Relaxed point defects in Rh3TeBr7 (P3m1)

Each is one defect in a periodic cell, named by the atoms that it adds and removes. Nearby atoms may have rearranged, and its site needn't be the most stable one. Unless it was free, the lattice is the bulk crystal's, which may come from another functional.

Se in place of one Br atom (Br34Rh15SeTe5, charge +1), relaxed in r2SCAN+rVV10:
55
Lattice="3.7039 -6.4154 5.9714 11.1118 6.4154 0 3.7039 6.4154 11.9427" pbc="T T T"
Rh 9.262 5.346 0.012
Br 5.67 3.235 1.36
Te 11.123 6.354 1.462
Br 7.441 4.255 4.398
Br 3.704 -2.147 4.509
Br 1.815 0.929 4.59
Br 9.178 1.016 4.647
Br 7.376 -2.049 4.697
Br 5.626 0.981 4.687
Br 13.062 1.072 4.703
Br 11.159 4.323 4.7
Rh 9.27 -1.075 6.011
Rh 7.405 2.14 6.003
Rh 9.266 5.342 5.976
Rh 3.71 -4.261 6.114
Rh 5.546 -1.086 6.106
Rh 12.974 5.332 6.095
Br 12.868 9.691 7.154
Br 5.619 3.284 7.306
Br 9.165 3.273 7.349
Br 7.39 6.344 7.276
Br 11.125 -0.113 7.358
Te 7.441 0.016 7.443
Te 11.07 6.445 7.427
Br 5.471 -3.158 7.484
Br 3.7 -0.089 7.453
Br 13.07 3.272 7.486
Br 7.393 4.304 10.33
Br 5.645 1.065 10.446
Br 11.055 4.381 10.423
Br 12.852 7.49 10.433
Br 7.456 -2.071 10.462
Br 9.202 1.028 10.514
Br 13.033 0.964 10.48
Se 14.815 4.253 10.466
Br 9.291 7.471 10.545
Br 3.702 4.406 10.556
Rh 5.55 -1.068 11.72
Rh 12.956 5.354 11.704
Rh 14.814 2.132 11.761
Rh 9.264 -1.067 11.884
Rh 7.412 2.144 11.861
Rh 5.562 5.343 11.944
Rh 9.253 5.355 11.877
Rh 11.105 8.554 11.888
Br 13.028 3.271 13.09
Br 14.804 6.322 13.083
Br 5.649 3.224 13.246
Br 9.183 3.256 13.218
Br 12.895 9.63 13.238
Te 7.404 0.013 13.302
Br 7.43 6.28 13.299
Te 11.113 6.408 13.307
Br 14.808 4.302 16.318
Br 9.161 1.072 16.637

Se in place of one Br atom (Br34Rh15SeTe5, atomic moments summing to 0.8 μB), relaxed in r2SCAN+rVV10:
55
Lattice="3.7039 -6.4154 5.9714 11.1118 6.4154 0 3.7039 6.4154 11.9427" pbc="T T T"
Br 5.654 3.246 1.344
Te 11.125 6.384 1.442
Br 7.43 4.258 4.387
Br 3.717 -2.148 4.459
Br 7.388 -2.048 4.65
Br 1.811 0.972 4.606
Br 9.178 1.022 4.618
Br 11.151 4.337 4.65
Br 5.617 1.002 4.668
Br 13.057 1.058 4.653
Rh 9.264 -1.07 5.985
Rh 12.97 -1.063 5.972
Rh 7.408 2.14 5.989
Rh 9.269 5.335 5.964
Rh 12.98 5.333 6.038
Rh 3.712 -4.267 6.052
Rh 5.553 -1.081 6.054
Br 12.883 9.684 7.24
Br 11.12 -0.101 7.332
Br 5.632 3.273 7.315
Br 9.18 3.256 7.332
Br 7.413 6.332 7.289
Br 5.478 -3.165 7.421
Br 3.704 -0.103 7.411
Te 7.431 0.011 7.423
Br 13.065 3.259 7.421
Te 11.094 6.405 7.423
Br 7.402 4.294 10.339
Br 7.44 -2.062 10.518
Br 5.649 1.044 10.507
Br 9.203 1.028 10.54
Br 13.049 0.988 10.529
Se 14.825 4.266 10.531
Br 11.086 4.368 10.512
Br 12.874 7.466 10.497
Br 3.708 4.389 10.558
Br 9.317 7.455 10.551
Rh 5.558 -1.069 11.831
Rh 12.971 5.351 11.823
Rh 9.273 -1.07 11.906
Rh 7.417 2.147 11.893
Rh 14.824 2.136 11.856
Rh 5.566 5.344 11.941
Rh 9.253 5.349 11.906
Rh 11.113 8.56 11.899
Br 13.047 3.266 13.193
Br 14.819 6.326 13.187
Te 7.433 0.019 13.341
Br 5.648 3.236 13.263
Br 9.186 3.26 13.253
Br 7.417 6.303 13.299
Te 11.095 6.427 13.342
Br 12.894 9.652 13.25
Br 14.819 4.301 16.318
Br 9.183 1.056 16.605
